Relaxed structures: P4/nmm Bi2OS2(001) on P4mm BaTiO3(100)

1 cell of Bi2OS2(001) on 1 of BaTiO3(100), with [010] along [010]; the film is strained by +2.2% and +0.6% in the plane and −0.9% along its normal. The learned potential PET-MAD placed the film on the substrate, for up to three pairs of terminations. DFT then relaxed up to 6 Å on each side of the interface, with the rest of the substrate held and the rest of the film rigid, and the same atoms of each slab alone.

The interface (5 Ba, 8 Bi, 19 O, 8 S and 5 Ti atoms), relaxed in r2SCAN+rVV10:
45
Lattice="3.9762 0 0 0 4.0379 0 0 0 57.6" pbc="T T F"
Ba 0.01 0.02 6.645
O 1.981 1.968 6.6
O 3.968 1.98 8.51
Ti 2.004 2.074 8.493
O 1.986 3.969 8.503
O 1.986 1.972 10.54
Ba 0.004 0.014 10.55
O 0 1.974 12.51
Ti 1.988 2.087 12.51
O 1.988 3.953 12.51
Ba 0 0.013 14.499
O 1.988 1.974 14.499
O 0 1.974 16.487
Ti 1.988 2.087 16.487
O 1.988 3.953 16.487
Ba 0 0.013 18.475
O 1.988 1.974 18.475
O 0.041 1.972 20.463
Ti 1.926 2.098 20.454
O 2.002 3.944 20.462
O 2.015 1.964 22.445
Ba 3.951 0.017 22.489
O 0.066 1.952 24.442
Ti 1.902 2.11 24.374
O 2.013 3.921 24.439
Bi 0.004 0.023 26.891
S 2.035 1.932 26.955
S 0.035 3.979 29.385
Bi 2.024 1.957 30.7
O 0.037 1.956 31.944
O 2.025 3.974 31.928
Bi 0.035 3.975 33.172
S 2.026 1.956 34.506
Bi 2.027 1.956 37.006
S 0.034 3.979 37.33
S 2.022 1.958 40.339
Bi 0.036 3.974 40.663
S 0.037 3.975 43.163
Bi 2.024 1.957 44.497
O 0.037 1.956 45.74
O 2.025 3.974 45.725
Bi 0.035 3.975 46.969
S 2.024 1.957 48.274
Bi 2.015 1.95 50.754
S 0.044 3.995 51.028

The strained slab of P4/nmm Bi2OS2(001) alone (8 Bi, 4 O and 8 S atoms), relaxed in r2SCAN+rVV10:
20
Lattice="3.9762 0 0 0 4.0379 0 0 0 38.4" pbc="T T F"
S 2.036 2.07 6.988
Bi 0.028 3.904 7.289
S 0.043 3.968 9.77
Bi 2.028 1.951 11.085
O 0.04 1.951 12.328
O 2.029 3.969 12.313
Bi 0.039 3.97 13.557
S 2.029 1.951 14.89
Bi 2.03 1.95 17.39
S 0.038 3.973 17.714
S 2.025 1.952 20.724
Bi 0.04 3.968 21.047
S 0.04 3.969 23.548
Bi 2.028 1.951 24.881
O 0.04 1.951 26.125
O 2.029 3.969 26.109
Bi 0.039 3.97 27.353
S 2.028 1.951 28.658
Bi 2.018 1.945 31.138
S 0.047 3.99 31.412

The interface (5 Ba, 8 Bi, 19 O, 8 S and 5 Ti atoms), relaxed in r2SCAN+rVV10:
45
Lattice="3.9762 0 0 0 4.0379 0 0 0 60.48" pbc="T T F"
O 0.096 1.929 7.527
O 2.035 3.887 7.549
Ti 1.912 2.096 7.659
Ba 3.957 0.009 9.46
O 2.011 1.966 9.539
O 0.048 1.962 11.527
Ti 1.919 2.101 11.545
O 2.007 3.935 11.529
Ba 0 0.013 13.513
O 1.988 1.974 13.513
O 0 1.974 15.501
Ti 1.988 2.087 15.501
O 1.988 3.953 15.501
Ba 0 0.013 17.489
O 1.988 1.974 17.489
O 0 1.974 19.477
Ti 1.988 2.087 19.477
O 1.988 3.953 19.477
Ba 0.006 0.01 21.443
O 1.981 1.974 21.456
O 3.957 1.985 23.47
Ti 2.024 2.074 23.494
O 1.983 3.968 23.473
Ba 0.012 0.008 25.34
O 1.98 1.976 25.416
Bi 1.989 1.996 28.628
S 0.005 4.008 28.596
S 1.985 1.989 31.12
Bi 3.974 4.009 32.429
O 3.974 1.988 33.657
O 1.986 4.008 33.672
Bi 1.985 1.989 34.901
S 3.975 4.008 36.234
Bi 0 4.008 38.734
S 1.984 1.993 39.058
S 3.971 4.01 42.067
Bi 1.986 1.988 42.391
S 1.986 1.989 44.891
Bi 3.974 4.009 46.225
O 3.974 1.988 47.453
O 1.986 4.008 47.468
Bi 1.985 1.989 48.697
S 3.974 4.008 50.002
Bi 3.964 4.002 52.482
S 1.993 2.009 52.756
